Relaxed crystal structures

Pd6Tl2H (P4/mmm), relaxed in r2SCAN:
{"group": "P4/mmm", "cell": {"a": 4.04, "c": 8.256}, "sites": [["Pd", "2e", 0, 0.5, 0.5], ["Pd", "2f", 0, 0.5, 0], ["Pd", "2g", 0, 0, 0.2508], ["Tl", "2h", 0.5, 0.5, 0.2541], ["H", "1a", 0, 0, 0]]}

VPd6Tl (Fm-3m), relaxed in r2SCAN:
{"group": "Fm-3m", "cell": {"a": 7.942}, "sites": [["V", "4a", 0, 0, 0], ["Tl", "4b", 0.5, 0.5, 0.5], ["Pd", "24d", 0, 0.25, 0.25]]}

Pd2TiTl (Fm-3m), relaxed in r2SCAN:
{"group": "Fm-3m", "cell": {"a": 6.458}, "sites": [["Ti", "4a", 0, 0, 0], ["Tl", "4b", 0.5, 0.5, 0.5], ["Pd", "8c", 0.25, 0.25, 0.25]]}

CoPd2TlH (Pmmm), relaxed in r2SCAN:
{"group": "Pmmm", "cell": {"a": 3.915, "b": 4.024, "c": 4.181}, "sites": [["Co", "1a", 0, 0, 0], ["Pd", "1f", 0.5, 0.5, 0], ["Pd", "1g", 0, 0.5, 0.5], ["Tl", "1d", 0.5, 0, 0.5], ["H", "1e", 0, 0.5, 0]]}

CoPd2TlH (P4/mmm), no spin, relaxed in r2SCAN:
{"group": "P4/mmm", "cell": {"a": 4.018, "c": 3.94}, "sites": [["Co", "1a", 0, 0, 0], ["Pd", "2e", 0, 0.5, 0.5], ["Tl", "1c", 0.5, 0.5, 0], ["H", "1b", 0, 0, 0.5]]}

CoPd11Tl12 (Fmmm), relaxed in r2SCAN:
{"group": "Fmmm", "cell": {"a": 11.335, "b": 19.66, "c": 9.253}, "sites": [["Co", "4a", 0, 0, 0], ["Pd", "4b", 0, 0, 0.5], ["Pd", "8e", 0.25, 0.25, 0], ["Pd", "16o", 0.1242, 0.1212, 0], ["Pd", "16o", 0.3755, 0.1257, 0], ["Tl", "8g", 0.2507, 0, 0], ["Tl", "8h", 0, 0.2484, 0], ["Tl", "16m", 0, 0.0815, 0.2501], ["Tl", "16k", 0.25, 0.1665, 0.25]]}

CoPd9Tl2As2 (Cmm2), relaxed in r2SCAN:
{"group": "Cmm2", "cell": {"a": 8.141, "b": 7.937, "c": 7.063}, "sites": [["Co", "2a", 0, 0, 0.305], ["Pd", "2b", 0, 0.5, 0.2934], ["Pd", "4c", 0.25, 0.25, 0.2947], ["Pd", "2a", 0, 0, 0.7099], ["Pd", "2b", 0, 0.5, 0.7089], ["Pd", "4c", 0.25, 0.25, 0.7088], ["Pd", "4e", 0, 0.2413, 0.0083], ["Tl", "4d", 0.254, 0, 0.0016], ["As", "4e", 0, 0.2447, 0.4966]]}

CoPd9Tl2As2 (Cmm2), relaxed in PBEsol:
{"group": "Cmm2", "cell": {"a": 8.083, "b": 7.872, "c": 6.953}, "sites": [["Co", "2a", 0, 0, 0.312], ["Pd", "2b", 0, 0.5, 0.3082], ["Pd", "4c", 0.25, 0.25, 0.3064], ["Pd", "2a", 0, 0, 0.7259], ["Pd", "2b", 0, 0.5, 0.7195], ["Pd", "4c", 0.25, 0.25, 0.7209], ["Pd", "4e", 0, 0.2488, 0.0181], ["Tl", "4d", 0.2478, 0, 0.0185], ["As", "4e", 0, 0.2395, 0.5062]]}

CoPd11Tl4H4 (I4/mmm), no spin, relaxed in r2SCAN:
{"group": "I4/mmm", "cell": {"a": 8.119, "c": 8.17}, "sites": [["Co", "2a", 0, 0, 0], ["Pd", "2b", 0, 0, 0.5], ["Pd", "4c", 0, 0.5, 0], ["Pd", "16n", 0, 0.2481, 0.2463], ["Tl", "8h", 0.2486, 0.2486, 0], ["H", "4e", 0, 0, 0.2096], ["H", "4d", 0, 0.5, 0.25]]}

CoPd14Tl5BH4 (P4/m), relaxed in r2SCAN:
{"group": "P4/m", "cell": {"a": 9.182, "c": 4.086}, "sites": [["B", "1a", 0, 0, 0], ["Co", "1b", 0, 0, 0.5], ["H", "4j", 0.4157, 0.7954, 0], ["Pd", "4k", 0.4013, 0.8007, 0.5], ["Pd", "4j", 0.2007, 0.8997, 0], ["Pd", "2e", 0, 0.5, 0], ["Pd", "4j", 0.6011, 0.6995, 0], ["Tl", "4k", 0.2994, 0.1001, 0.5], ["Tl", "1d", 0.5, 0.5, 0.5]]}

Co2Pd5TlAs2 (I4/mmm), relaxed in r2SCAN:
{"group": "I4/mmm", "cell": {"a": 3.977, "c": 19.552}, "sites": [["Pd", "2a", 0, 0, 0], ["Tl", "2b", 0, 0, 0.5], ["Pd", "8g", 0, 0.5, 0.1081], ["As", "4e", 0, 0, 0.1872], ["Co", "4d", 0, 0.5, 0.25]]}

NiPd6Tl (P4/mmm), relaxed in r2SCAN:
{"group": "P4/mmm", "cell": {"a": 3.958, "c": 7.846}, "sites": [["Ni", "1a", 0, 0, 0], ["Pd", "1c", 0.5, 0.5, 0], ["Pd", "1d", 0.5, 0.5, 0.5], ["Pd", "4i", 0, 0.5, 0.233], ["Tl", "1b", 0, 0, 0.5]]}

NiPd6TlH2 (P4/mmm), relaxed in PBEsol:
{"group": "P4/mmm", "cell": {"a": 3.971, "c": 7.876}, "sites": [["Ni", "1a", 0, 0, 0], ["Pd", "1c", 0.5, 0.5, 0], ["Pd", "1d", 0.5, 0.5, 0.5], ["Pd", "4i", 0, 0.5, 0.236], ["Tl", "1b", 0, 0, 0.5], ["H", "2h", 0.5, 0.5, 0.2487]]}

NiPd5Tl2H2 (P4/mmm), relaxed in PBEsol:
{"group": "P4/mmm", "cell": {"a": 5.713, "c": 3.969}, "sites": [["H", "1a", 0, 0, 0], ["Ni", "1b", 0, 0, 0.5], ["H", "1c", 0.5, 0.5, 0], ["Pd", "1d", 0.5, 0.5, 0.5], ["Pd", "4j", 0.2457, 0.2457, 0], ["Tl", "2e", 0, 0.5, 0.5]]}

NiPd5Tl2H (P4/mmm), relaxed in PBEsol:
{"group": "P4/mmm", "cell": {"a": 5.687, "c": 3.943}, "sites": [["Ni", "1b", 0, 0, 0.5], ["H", "1c", 0.5, 0.5, 0], ["Pd", "1d", 0.5, 0.5, 0.5], ["Pd", "4j", 0.2429, 0.2429, 0], ["Tl", "2e", 0, 0.5, 0.5]]}

NiPd11Tl4H3 (P4/mmm), relaxed in r2SCAN:
{"group": "P4/mmm", "cell": {"a": 8.166, "c": 4.023}, "sites": [["Ni", "1b", 0, 0, 0.5], ["H", "1c", 0.5, 0.5, 0], ["H", "2f", 0, 0.5, 0], ["Pd", "1d", 0.5, 0.5, 0.5], ["Pd", "2e", 0, 0.5, 0.5], ["Pd", "4l", 0.2412, 0, 0], ["Pd", "4n", 0.248, 0.5, 0], ["Tl", "4k", 0.2466, 0.2466, 0.5]]}

NiPd11Tl4H3 (Pmmm), no spin, relaxed in r2SCAN:
{"group": "Pmmm", "cell": {"a": 4.031, "b": 4.074, "c": 16.292}, "sites": [["Ni", "1b", 0.5, 0, 0], ["Pd", "1e", 0, 0.5, 0], ["Pd", "2q", 0, 0, 0.1172], ["Tl", "2t", 0.5, 0.5, 0.1181], ["H", "2q", 0, 0, 0.2489], ["Pd", "2s", 0.5, 0, 0.2455], ["Pd", "2r", 0, 0.5, 0.2453], ["Pd", "2q", 0, 0, 0.373], ["Tl", "2t", 0.5, 0.5, 0.3723], ["H", "1c", 0, 0, 0.5], ["Pd", "1d", 0.5, 0, 0.5], ["Pd", "1g", 0, 0.5, 0.5]]}

NiPd11Tl4H3 (I-4m2), no spin, relaxed in r2SCAN:
{"group": "I-4m2", "cell": {"a": 4.086, "c": 31.998}, "sites": [["Ni", "2a", 0, 0, 0], ["Pd", "2b", 0, 0, 0.5], ["Tl", "4f", 0, 0.5, 0.0583], ["Pd", "4f", 0, 0.5, 0.942], ["Pd", "4e", 0, 0, 0.1217], ["Pd", "4e", 0, 0, 0.3785], ["H", "4f", 0, 0.5, 0.8751], ["Tl", "4f", 0, 0.5, 0.186], ["Pd", "4f", 0, 0.5, 0.8141], ["Pd", "4e", 0, 0, 0.25], ["H", "2d", 0, 0.5, 0.75]]}

NiPd11Tl4H3 (Pmmm), relaxed in r2SCAN:
{"group": "Pmmm", "cell": {"a": 4.019, "b": 4.097, "c": 16.296}, "sites": [["Ni", "1b", 0.5, 0, 0], ["Pd", "1e", 0, 0.5, 0], ["Pd", "2q", 0, 0, 0.1165], ["Tl", "2t", 0.5, 0.5, 0.1194], ["H", "2q", 0, 0, 0.2505], ["Pd", "2s", 0.5, 0, 0.2458], ["Pd", "2r", 0, 0.5, 0.2454], ["Pd", "2q", 0, 0, 0.373], ["Tl", "2t", 0.5, 0.5, 0.3727], ["H", "1c", 0, 0, 0.5], ["Pd", "1d", 0.5, 0, 0.5], ["Pd", "1g", 0, 0.5, 0.5]]}

NiPd11Tl4H3 (P4mm), relaxed in r2SCAN:
{"group": "P4mm", "cell": {"a": 4.069, "c": 16.172}, "sites": [["Pd", "2c", 0.5, 0, 0], ["Ni", "1a", 0, 0, 0.1164], ["Tl", "1b", 0.5, 0.5, 0.1155], ["Pd", "2c", 0.5, 0, 0.236], ["H", "1a", 0, 0, 0.228], ["Pd", "1a", 0, 0, 0.3644], ["Tl", "1b", 0.5, 0.5, 0.3645], ["Pd", "2c", 0.5, 0, 0.4916], ["H", "1a", 0, 0, 0.4932], ["Pd", "1a", 0, 0, 0.6187], ["Tl", "1b", 0.5, 0.5, 0.6197], ["Pd", "2c", 0.5, 0, 0.7464], ["H", "1a", 0, 0, 0.747], ["Pd", "1a", 0, 0, 0.8736], ["Tl", "1b", 0.5, 0.5, 0.8751]]}
